Relaxed structures from a DFT study of these cases:
- a Ga dangling bond (backed by three As) with Si in place of the Ga near the interface of Al2O3 on In0.5Ga0.5As(110)
- a Ga dangling bond (backed by three As) near the interface of Al2O3 on In0.5Ga0.5As(110)

They can include metastable forms and reference structures, such as a clean host or a free molecule. Learned potentials proposed many of the starting structures, and made any amorphous part.

A periodic cell (Al60As54Ga29H3In24O90Si), relaxed in r2SCAN:
261
Lattice="11.849 0 0 0 12.4576 0 0.4713 -0.3127 30.4117" pbc="T T T"
As 1.759 4.218 0.159
As 1.728 8.141 0.202
As 7.358 8.266 0.171
Si 3.337 6.193 0.316
As 1.646 12.447 0.3
As 7.813 4.153 0.433
Ga 9.065 1.91 0.656
Ga 8.894 6.462 0.667
Ga 8.932 10.032 0.732
Ga 2.756 10.285 0.79
As 7.726 12.287 0.8
Ga 2.792 2.12 0.855
H 8.539 12.302 2.078
In 0.254 4.141 2.337
In 0.296 8.217 2.419
In 6.106 4.179 2.488
As 4.389 6.168 2.525
As 10.45 6.202 2.549
In 6.047 8.208 2.451
In 0.171 12.366 2.484
As 10.496 2.046 2.622
As 4.466 2.119 2.629
As 10.457 10.241 2.631
As 4.408 10.263 2.6
In 5.851 12.4 2.701
Ga 9.003 2.026 4.639
As 1.696 4.118 4.573
As 7.659 4.116 4.609
Ga 9.044 6.187 4.626
As 1.74 8.226 4.615
As 7.631 8.235 4.569
Ga 8.998 10.31 4.645
As 1.732 12.402 4.615
Ga 3.067 2.056 4.697
Ga 3.117 6.16 4.654
Ga 3.072 10.311 4.686
As 7.611 12.402 4.667
In 0.122 -0.049 6.687
As 10.364 2.02 6.713
In 0.117 4.096 6.669
In 6.069 4.098 6.713
As 4.461 6.162 6.723
As 10.371 6.172 6.714
In 0.115 8.248 6.672
In 6.062 8.234 6.684
As 4.469 10.32 6.715
As 10.368 10.33 6.7
In 6.049 -0.045 6.775
As 4.449 2.033 6.754
As 1.713 -0.054 8.774
As 7.652 -0.048 8.838
Ga 3.067 2.033 8.821
Ga 9.021 2.023 8.808
As 1.697 4.1 8.774
As 7.654 4.092 8.806
Ga 3.072 6.173 8.77
Ga 9.018 6.171 8.802
As 7.66 8.247 8.769
As 1.706 8.251 8.758
Ga 3.079 10.323 8.759
Ga 9.015 10.332 8.773
As 4.456 6.163 10.813
In 6.054 8.232 10.845
As 4.477 10.321 10.788
As 10.361 10.33 10.837
In 11.975 -0.051 10.866
In 6.035 -0.035 10.911
As 4.432 2.025 10.902
As 10.367 2.024 10.894
In 6.051 4.088 10.891
In 11.98 4.087 10.889
As 10.38 6.166 10.886
In 11.974 8.255 10.858
Ga 8.915 10.352 12.847
As 1.76 -0.089 12.926
Ga 3.112 6.169 12.871
As 1.758 8.254 12.907
Ga 3.159 10.318 12.857
As 7.587 -0.014 13.015
Ga 3.112 2.003 13.015
Ga 8.982 2.029 12.97
As 1.763 4.09 12.955
As 7.606 4.107 13.011
Ga 8.997 6.169 12.957
As 7.614 8.228 12.95
In 11.854 -0.114 14.867
In 11.945 8.323 14.943
As 10.265 10.289 14.856
As 4.572 10.389 14.872
As 10.453 2.045 14.977
In 12.042 4.098 15.046
As 4.38 6.162 14.982
As 10.431 6.169 14.997
In 6.003 8.214 15.04
In 6.004 4.082 15.127
As 4.451 1.995 15.157
In 6.231 -0.009 15.311
Ga 2.615 6.459 16.691
Ga 3.022 10.319 16.74
As 1.605 -0.088 16.929
Ga 8.92 10.269 16.923
Ga 2.799 2.032 17.021
As 7.92 3.839 16.988
Ga 9.018 6.029 17.01
As 7.572 8.067 17.17
As 1.383 8.49 17.151
Ga 9.586 1.778 17.302
As 1.502 4.263 17.329
As 7.81 -0.017 17.444
H 3.987 10.443 17.989
H 7.162 3.982 18.292
O 3.588 6.633 18.332
O 10.328 9.981 18.286
O 10.812 2.81 18.456
O 3.4 1.44 18.905
O 9.974 5.537 18.86
O 10.461 0.476 19.042
O 4.979 4.054 19.145
Al 11.338 4.426 19.092
Al 10.979 11.336 19.205
Al 2.101 0.133 19.293
Al 3.786 5.273 19.404
Al 3.859 7.836 19.586
Al 7.036 8.431 19.617
O 5.159 9.016 19.582
Al 9.737 9.092 19.723
O 8.044 9.862 19.685
O 0.786 11.171 19.738
O 8.76 7.65 19.881
Al 11.163 1.812 19.967
Al 4.02 2.671 20
O 6.262 11.552 20.075
O 2.775 4.072 20.243
O 1.103 1.353 20.279
Al 8.998 6.016 20.257
Al 4.849 10.601 20.335
O 3.194 11.271 20.257
O 5.931 2.285 20.424
Al 6.241 4.003 20.402
O 0.71 5.692 20.423
O 2.294 8.356 20.358
O 7.344 5.376 20.541
O 4.514 6.486 20.532
Al 1.88 10.099 20.544
O 10.938 3.596 20.743
O 11.282 8.531 20.669
Al 6.308 0.66 20.768
O 10.064 10.733 20.765
Al 8.095 11.185 20.767
Al 0.784 7.384 20.905
O 8.04 0.512 21.116
O 6.691 7.935 21.393
Al 1.659 4.603 21.506
Al 5.932 6.309 21.613
O 10.664 1.182 21.697
O 3.544 2.132 21.686
Al 1.853 1.773 21.808
O 5.445 4.487 21.928
O 9.822 5.92 21.879
Al 11.171 9.941 21.977
O 5.236 0.397 22.089
O 4.968 10.17 22.11
Al 9.005 1.395 22.239
O 1.181 9.955 22.162
Al 10.207 4.187 22.25
O 7.752 10.47 22.398
O 1.135 3.189 22.536
O 8.737 3.131 22.615
Al 6.448 9.24 22.551
O 2.619 5.429 22.732
O 0.564 7.071 22.719
O 1.411 0.486 22.973
Al 4.816 1.959 23.008
Al 10.622 7.141 23.009
Al 11.463 0.41 23.068
O 5.192 6.585 23.183
O 10.411 8.869 23.182
Al 4.75 11.589 23.247
O 11.027 11.23 23.304
Al 4.322 5.017 23.352
O 8.93 0.424 23.721
O 11.125 4.375 23.734
Al 1.957 9.653 23.724
O 2.885 8.171 23.837
O 6.445 1.952 23.9
Al 1.957 6.61 23.927
Al 7.949 11.369 23.952
Al 7.586 3.29 24.119
O 4.268 3.404 24.058
O 3.199 10.883 24.148
O 4.085 0.723 24.175
O 6.13 8.729 24.188
O 6.25 11.67 24.2
Al 0.462 2.983 24.316
O 11.175 1.546 24.38
Al 4.522 7.642 24.415
Al 2.34 0.552 24.502
O 10.118 6.704 24.631
Al 10.707 10.024 24.603
O 6.911 4.743 24.665
O 3.596 6.017 24.924
O 0.687 9.666 24.919
O 2.056 2.226 24.977
O 8.853 10.256 24.962
Al 9.497 1.266 25.239
Al 5.997 0.65 25.286
Al 11.227 5.327 25.275
O 8.815 2.909 25.356
O 0.898 6.39 25.402
Al 3.69 2.779 25.594
O 12.084 3.831 25.876
Al 6.548 8.51 25.906
O 7.716 0.457 25.972
Al 3.32 11.021 25.988
O 2.045 -0.21 26.057
O 7.516 7.01 26.076
O 4.814 8.178 26.137
Al 9.266 7.027 26.163
Al 6.842 5.31 26.296
O 4.929 11.465 26.319
O 5.022 1.802 26.351
O 10.766 10.317 26.376
Al 3.777 5.603 26.658
O 2.99 3.98 26.751
O 10.189 5.642 26.772
O 2.515 9.705 26.838
Al 0.647 9.944 26.777
Al 8.976 10.097 26.791
O 10.084 1.408 26.889
O 7.129 9.818 26.935
O 5.369 5.437 27.1
Al 8.979 3.048 27.16
Al 1.175 6.815 27.152
Al 1.32 3.666 27.272
O 9.444 8.367 27.29
O 2.893 6.959 27.436
O 7.73 4.31 27.488
Al 3.732 8.56 27.533
O 12.145 8.275 27.597
Al 7.919 0.338 27.739
Al 5.753 10.733 27.707
Al 1.756 0.313 27.845
O 0.944 1.975 27.846
O 0.735 5.268 27.96
O 0.492 11.451 27.97
O 9.072 11.462 27.988
Al 4.965 1.214 28.098
O 3.397 0.556 28.244
O 6.28 -0.123 28.312
Al 11.081 1.849 28.252
O 8.031 1.991 28.277
O 10.399 3.499 28.325
Al 10.849 5.203 28.361
O 4.729 9.584 28.499
Al 10.655 8.249 28.627
Al 10.719 11.476 28.798
Al 6.945 3.328 28.862
O 5.425 2.575 29.045
O 10.51 6.603 29.36
O 10.696 0.702 29.513
O 10.585 9.806 29.498

A periodic cell (Al60As54Ga29H3In24O90Si, charge +2), relaxed in HSE06:
261
Lattice="11.849 0 0 0 12.4576 0 0.4713 -0.3127 30.4117" pbc="T T T"
As 7.378 8.244 0.151
As 1.784 4.213 0.291
As 1.754 8.082 0.315
As 1.684 12.398 0.316
As 7.845 4.112 0.405
Ga 9.12 1.874 0.584
Ga 8.918 6.432 0.614
Ga 8.977 10.014 0.674
As 7.796 12.257 0.833
Ga 2.887 2.033 0.93
Ga 2.858 10.293 0.885
Si 2.841 6.152 1.077
H 8.634 12.277 2.099
In 0.2 4.125 2.505
In 6.213 4.066 2.485
In 6.161 8.27 2.462
In 0.245 12.333 2.522
As 10.531 1.988 2.584
As 4.546 6.15 2.636
As 10.416 6.172 2.556
In 0.236 8.172 2.583
As 10.486 10.238 2.6
As 4.529 2.079 2.696
As 4.475 10.25 2.679
In 5.935 12.375 2.728
Ga 9.053 2.008 4.649
As 1.719 4.089 4.643
As 7.685 4.089 4.635
As 7.659 8.22 4.607
Ga 9.05 6.164 4.668
As 1.765 8.217 4.68
Ga 9.046 10.287 4.662
As 1.752 12.382 4.661
As 7.665 12.382 4.69
Ga 3.1 2.021 4.759
Ga 3.093 6.139 4.767
Ga 3.104 10.307 4.757
In 0.138 -0.064 6.737
As 10.389 2.003 6.722
In 0.12 4.082 6.746
In 6.09 4.067 6.744
As 10.387 6.157 6.734
In 0.12 8.232 6.743
In 6.084 8.236 6.726
As 10.394 10.316 6.716
In 6.086 -0.06 6.801
As 4.478 2.009 6.79
As 4.506 6.148 6.754
As 4.501 10.314 6.759
As 1.72 -0.064 8.806
Ga 9.027 2.012 8.825
As 1.711 4.089 8.81
As 7.663 4.082 8.819
Ga 3.074 6.164 8.804
Ga 9.024 6.161 8.832
As 1.72 8.244 8.792
As 7.669 8.238 8.793
Ga 3.088 10.32 8.804
Ga 9.022 10.323 8.798
As 7.663 -0.058 8.86
Ga 3.076 2.017 8.862
As 4.47 6.159 10.822
As 4.488 10.317 10.814
As 10.369 10.324 10.849
In 11.973 -0.059 10.896
In 6.036 -0.04 10.934
As 4.441 2.018 10.92
As 10.377 2.017 10.891
In 6.048 4.08 10.9
In 11.977 4.081 10.921
As 10.389 6.162 10.895
In 6.055 8.231 10.871
In 11.972 8.251 10.887
As 1.748 -0.09 12.944
Ga 3.104 6.174 12.879
As 1.754 8.257 12.916
Ga 3.152 10.323 12.883
Ga 8.904 10.351 12.859
As 7.58 -0.017 13.024
Ga 3.103 1.997 13.033
Ga 8.969 2.028 12.96
As 1.763 4.091 12.962
As 7.596 4.105 13
Ga 8.985 6.165 12.961
As 7.607 8.226 12.961
In 11.837 -0.113 14.884
As 10.454 2.054 14.939
In 11.926 8.32 14.936
As 10.262 10.291 14.858
As 4.57 10.389 14.889
In 12.029 4.109 15.04
As 4.367 6.167 14.983
As 10.42 6.172 14.985
In 5.99 8.216 15.049
In 5.976 4.088 15.099
As 4.445 1.996 15.154
In 6.217 -0.007 15.321
Ga 2.59 6.461 16.695
Ga 2.993 10.291 16.74
As 1.61 -0.093 16.911
As 7.88 3.874 16.942
Ga 8.92 10.278 16.931
Ga 2.786 2.034 17.015
Ga 8.993 6.056 16.994
As 1.342 8.479 17.143
Ga 9.509 1.829 17.221
As 7.559 8.095 17.165
As 1.472 4.255 17.324
As 7.805 -0.002 17.437
H 3.936 10.379 18.014
H 7.115 3.978 18.244
O 3.574 6.649 18.324
O 10.32 9.975 18.295
O 10.735 2.783 18.412
O 9.942 5.536 18.822
O 3.383 1.456 18.883
Al 11.274 4.387 19.017
O 10.446 0.45 19.055
O 4.971 4.07 19.126
Al 10.977 11.326 19.208
Al 2.088 0.14 19.274
Al 3.784 5.293 19.395
Al 3.851 7.858 19.569
Al 7.026 8.451 19.61
O 5.156 9.033 19.589
Al 9.723 9.101 19.732
O 8.037 9.875 19.697
O 0.788 11.173 19.724
Al 11.137 1.8 19.927
O 8.745 7.66 19.852
Al 4.01 2.687 19.971
O 6.255 11.569 20.07
O 1.083 1.361 20.246
O 2.776 4.088 20.225
Al 8.984 6.029 20.227
O 2.291 8.383 20.348
Al 4.845 10.619 20.336
O 3.193 11.292 20.255
O 5.919 2.304 20.409
Al 6.226 4.021 20.385
O 0.734 5.735 20.436
O 7.334 5.387 20.523
O 4.513 6.506 20.513
Al 1.883 10.119 20.536
Al 6.307 0.681 20.748
O 10.928 3.605 20.685
O 11.255 8.527 20.697
O 10.058 10.732 20.773
Al 8.089 11.205 20.765
Al 0.789 7.412 20.904
O 8.033 0.531 21.106
O 6.692 7.951 21.387
Al 1.662 4.633 21.479
Al 5.93 6.327 21.588
O 10.652 1.213 21.68
O 3.535 2.134 21.651
Al 1.841 1.792 21.761
O 9.82 5.939 21.842
O 5.442 4.505 21.913
Al 11.162 9.948 21.98
O 5.253 0.423 22.086
O 1.169 9.967 22.148
O 4.97 10.199 22.116
Al 8.997 1.424 22.219
Al 10.213 4.208 22.193
O 7.739 10.497 22.404
O 1.137 3.208 22.499
Al 6.445 9.258 22.538
O 8.738 3.162 22.596
O 2.615 5.443 22.726
O 0.565 7.107 22.724
O 1.4 0.518 22.943
Al 11.455 0.428 23.033
Al 4.808 1.988 22.961
Al 10.619 7.167 22.968
O 5.187 6.599 23.157
O 10.41 8.891 23.205
Al 4.758 11.623 23.242
Al 4.316 5.035 23.322
O 11.029 11.252 23.303
O 8.918 0.452 23.703
O 11.129 4.393 23.675
Al 1.942 9.668 23.703
O 2.88 8.194 23.841
O 6.447 2.002 23.868
Al 1.953 6.63 23.903
Al 7.941 11.398 23.946
O 4.259 3.418 24.023
Al 7.595 3.336 24.093
O 3.172 10.922 24.114
O 4.079 0.763 24.152
Al 0.453 2.998 24.245
O 6.13 8.738 24.175
O 6.243 11.714 24.223
O 11.169 1.568 24.342
Al 4.522 7.653 24.384
Al 2.338 0.563 24.458
O 10.104 6.7 24.587
Al 10.71 10.056 24.606
O 6.878 4.745 24.695
O 3.608 6.033 24.909
O 0.688 9.7 24.92
O 2.038 2.234 24.969
O 8.863 10.308 24.969
Al 6.048 0.753 25.218
Al 9.509 1.304 25.195
Al 11.218 5.341 25.212
O 8.816 2.938 25.336
O 0.9 6.389 25.383
Al 3.691 2.766 25.541
O 12.058 3.84 25.805
Al 6.545 8.501 25.886
Al 3.287 11.005 25.944
O 2.048 -0.192 26.023
O 7.716 0.508 25.952
O 7.505 6.998 26.073
Al 9.254 7.014 26.114
O 4.817 8.16 26.112
O 5.017 1.793 26.329
Al 6.816 5.308 26.32
O 4.873 11.38 26.346
O 10.768 10.303 26.405
Al 3.79 5.612 26.628
O 3.005 3.981 26.706
O 10.199 5.648 26.729
O 10.093 1.422 26.846
O 2.503 9.694 26.825
Al 0.653 9.931 26.766
Al 8.962 10.088 26.777
O 7.123 9.795 26.933
Al 8.966 3.033 27.136
Al 1.321 3.658 27.139
Al 1.185 6.79 27.122
O 5.359 5.458 27.162
O 9.438 8.349 27.249
O 2.897 6.952 27.446
O 7.708 4.279 27.491
Al 3.74 8.556 27.481
O 12.168 8.251 27.605
Al 7.886 0.32 27.704
Al 5.725 10.69 27.702
Al 1.756 0.346 27.756
O 0.948 2.014 27.829
O 0.755 5.225 27.928
O 0.516 11.475 27.952
O 9.054 11.462 27.966
Al 4.948 1.187 28.064
Al 11.08 1.862 28.202
O 6.259 -0.153 28.29
O 3.357 0.6 28.27
O 8.047 1.959 28.272
O 10.383 3.5 28.304
Al 10.861 5.192 28.299
O 4.722 9.522 28.518
Al 10.645 8.231 28.569
Al 10.719 11.471 28.715
Al 6.949 3.273 28.842
O 5.428 2.53 29.04
O 10.519 6.581 29.323
O 10.59 9.796 29.443
O 10.709 0.704 29.464

A periodic cell (Al60As54Ga29H3In24O90Si, charge +1, net moment 1 μB), relaxed in HSE06:
261
Lattice="11.849 0 0 0 12.4576 0 0.4713 -0.3127 30.4117" pbc="T T T"
As 1.751 4.198 0.239
As 7.373 8.247 0.166
As 1.727 8.124 0.267
As 1.662 12.42 0.315
As 7.833 4.125 0.422
Ga 9.098 1.887 0.624
Ga 8.916 6.442 0.644
Si 3.078 6.168 0.713
Ga 8.963 10.016 0.704
Ga 2.81 10.289 0.848
As 7.772 12.265 0.828
Ga 2.837 2.074 0.904
H 8.603 12.28 2.099
In 0.236 4.125 2.429
In 6.163 4.121 2.49
In 0.276 8.193 2.503
In 6.112 8.232 2.461
In 0.207 12.345 2.509
As 10.517 2.013 2.609
As 4.478 6.157 2.621
As 10.445 6.182 2.556
As 10.476 10.233 2.62
As 4.45 10.251 2.644
As 4.503 2.095 2.667
In 5.896 12.384 2.714
Ga 9.029 2.013 4.645
As 1.709 4.099 4.616
As 7.673 4.099 4.624
Ga 9.052 6.173 4.646
As 7.646 8.224 4.594
As 1.743 12.387 4.64
Ga 3.087 2.035 4.732
Ga 3.107 6.145 4.723
As 1.754 8.216 4.652
Ga 3.092 10.303 4.725
Ga 9.023 10.296 4.655
As 7.637 12.388 4.679
In 0.133 -0.06 6.713
As 10.381 2.006 6.717
In 0.12 4.086 6.711
In 6.081 4.08 6.729
As 4.488 6.152 6.749
As 10.383 6.162 6.725
In 0.119 8.238 6.708
In 6.075 8.232 6.709
As 4.489 10.313 6.741
As 10.385 10.321 6.71
In 6.07 -0.056 6.789
As 4.468 2.017 6.775
As 1.715 -0.062 8.792
As 7.656 -0.055 8.85
Ga 3.072 2.022 8.843
Ga 9.026 2.014 8.813
As 1.703 4.092 8.795
As 7.659 4.084 8.81
Ga 3.073 6.166 8.792
Ga 9.022 6.164 8.816
As 1.711 8.245 8.775
As 7.664 8.24 8.784
Ga 3.084 10.319 8.784
Ga 9.019 10.326 8.787
As 4.465 6.16 10.821
As 4.484 10.318 10.804
As 10.367 10.326 10.846
In 11.975 -0.058 10.883
In 6.035 -0.039 10.922
As 4.438 2.02 10.912
As 10.376 2.018 10.888
In 6.047 4.082 10.888
In 11.979 4.083 10.905
As 10.387 6.163 10.889
In 6.054 8.231 10.859
In 11.973 8.253 10.87
As 1.748 -0.09 12.94
Ga 3.106 6.174 12.876
As 1.753 8.257 12.908
Ga 3.155 10.322 12.874
Ga 8.908 10.351 12.855
As 7.58 -0.016 13.02
Ga 3.105 1.998 13.025
Ga 8.973 2.027 12.954
As 1.762 4.091 12.958
As 7.598 4.105 12.995
Ga 8.989 6.167 12.954
As 7.608 8.226 12.957
In 11.843 -0.113 14.883
As 10.455 2.054 14.942
In 11.934 8.322 14.932
As 10.265 10.291 14.86
As 4.574 10.389 14.886
In 12.033 4.108 15.038
As 4.371 6.165 14.985
As 10.424 6.173 14.986
In 5.996 8.215 15.046
In 5.981 4.085 15.092
As 4.447 1.995 15.155
In 6.225 -0.007 15.318
Ga 2.596 6.456 16.697
Ga 3.002 10.294 16.739
As 1.613 -0.093 16.919
As 7.883 3.875 16.946
Ga 8.927 10.28 16.934
Ga 2.791 2.032 17.022
Ga 9.001 6.055 16.995
As 1.352 8.479 17.141
Ga 9.514 1.835 17.224
As 7.565 8.093 17.169
As 1.474 4.253 17.327
As 7.81 0 17.44
H 3.944 10.384 18.014
H 7.115 3.984 18.245
O 3.575 6.64 18.331
O 10.325 9.974 18.299
O 10.742 2.78 18.424
O 9.947 5.532 18.833
O 3.386 1.453 18.895
Al 11.28 4.386 19.033
O 10.446 0.446 19.071
O 4.974 4.063 19.139
Al 10.981 11.324 19.217
Al 2.09 0.138 19.285
Al 3.787 5.286 19.403
Al 3.855 7.851 19.573
Al 7.032 8.446 19.617
O 5.159 9.027 19.589
Al 9.729 9.097 19.736
O 8.042 9.871 19.698
O 0.792 11.169 19.732
Al 11.138 1.797 19.941
O 8.752 7.656 19.864
Al 4.012 2.682 19.987
O 6.26 11.564 20.075
O 2.778 4.084 20.235
Al 8.99 6.023 20.239
O 1.086 1.357 20.26
Al 4.849 10.613 20.34
O 3.196 11.284 20.259
O 5.923 2.299 20.423
Al 6.229 4.016 20.398
O 0.734 5.725 20.441
O 2.296 8.375 20.351
O 7.339 5.381 20.531
O 4.518 6.502 20.517
Al 1.887 10.111 20.542
O 10.923 3.6 20.699
O 11.269 8.526 20.692
Al 6.308 0.674 20.761
O 10.063 10.724 20.778
Al 8.094 11.199 20.772
Al 0.793 7.404 20.912
O 8.034 0.523 21.119
O 6.694 7.946 21.392
Al 1.663 4.626 21.492
Al 5.931 6.323 21.598
O 10.655 1.209 21.694
O 3.534 2.134 21.668
Al 1.84 1.788 21.779
O 5.443 4.505 21.922
O 9.824 5.931 21.856
Al 11.171 9.941 21.984
O 5.241 0.413 22.087
O 4.971 10.188 22.116
Al 8.999 1.416 22.232
Al 10.212 4.198 22.214
O 1.179 9.959 22.156
O 7.745 10.487 22.405
O 1.132 3.205 22.51
Al 6.448 9.253 22.546
O 8.736 3.151 22.608
O 2.618 5.437 22.734
O 0.569 7.096 22.729
O 1.401 0.511 22.956
Al 4.808 1.974 22.981
Al 10.625 7.155 22.986
Al 11.455 0.423 23.05
O 5.188 6.597 23.166
O 10.416 8.881 23.202
Al 4.755 11.61 23.245
Al 4.32 5.03 23.336
O 11.034 11.243 23.304
O 8.927 0.442 23.713
O 11.127 4.386 23.698
Al 1.952 9.663 23.716
O 2.884 8.185 23.843
O 6.443 1.978 23.883
Al 1.957 6.623 23.915
O 4.263 3.413 24.035
Al 7.946 11.39 23.952
Al 7.586 3.315 24.109
O 3.185 10.908 24.129
O 4.08 0.746 24.162
O 6.133 8.731 24.181
O 6.247 11.697 24.209
Al 0.457 2.993 24.271
O 11.171 1.562 24.36
Al 4.523 7.65 24.396
Al 2.337 0.563 24.475
O 10.111 6.699 24.604
Al 10.713 10.046 24.606
O 6.883 4.738 24.691
O 3.608 6.028 24.916
O 0.691 9.692 24.922
O 2.046 2.235 24.967
O 8.865 10.293 24.965
Al 6.021 0.707 25.248
Al 9.503 1.292 25.214
Al 11.225 5.336 25.236
O 8.812 2.927 25.346
O 0.903 6.39 25.392
Al 3.69 2.774 25.559
O 12.072 3.839 25.83
Al 6.548 8.501 25.895
O 2.047 -0.194 26.036
O 7.714 0.486 25.958
Al 3.303 11.021 25.963
O 7.511 6.999 26.073
Al 9.26 7.016 26.133
O 4.817 8.168 26.119
O 5.014 1.799 26.336
Al 6.824 5.306 26.317
O 4.901 11.43 26.327
O 10.77 10.305 26.392
Al 3.787 5.611 26.64
O 3 3.984 26.721
O 10.197 5.644 26.743
O 2.512 9.706 26.828
Al 0.653 9.939 26.771
Al 8.972 10.092 26.78
O 10.088 1.419 26.863
O 7.129 9.805 26.926
Al 8.972 3.039 27.148
O 5.363 5.457 27.145
Al 1.183 6.801 27.136
Al 1.321 3.663 27.19
O 9.442 8.355 27.261
O 2.897 6.957 27.441
O 7.716 4.289 27.493
Al 3.737 8.562 27.499
O 12.161 8.262 27.6
Al 7.902 0.328 27.715
Al 5.74 10.711 27.693
Al 1.756 0.333 27.794
O 0.946 1.999 27.834
O 0.748 5.242 27.939
O 0.505 11.466 27.957
O 9.064 11.463 27.97
Al 4.955 1.197 28.075
Al 11.08 1.857 28.222
O 6.271 -0.14 28.294
O 3.375 0.575 28.258
O 8.045 1.97 28.274
O 10.391 3.501 28.31
Al 10.857 5.198 28.321
O 4.733 9.551 28.497
Al 10.649 8.239 28.589
Al 10.719 11.474 28.75
Al 6.953 3.29 28.854
O 5.432 2.546 29.035
O 10.517 6.591 29.332
O 10.703 0.704 29.482
O 10.586 9.799 29.462
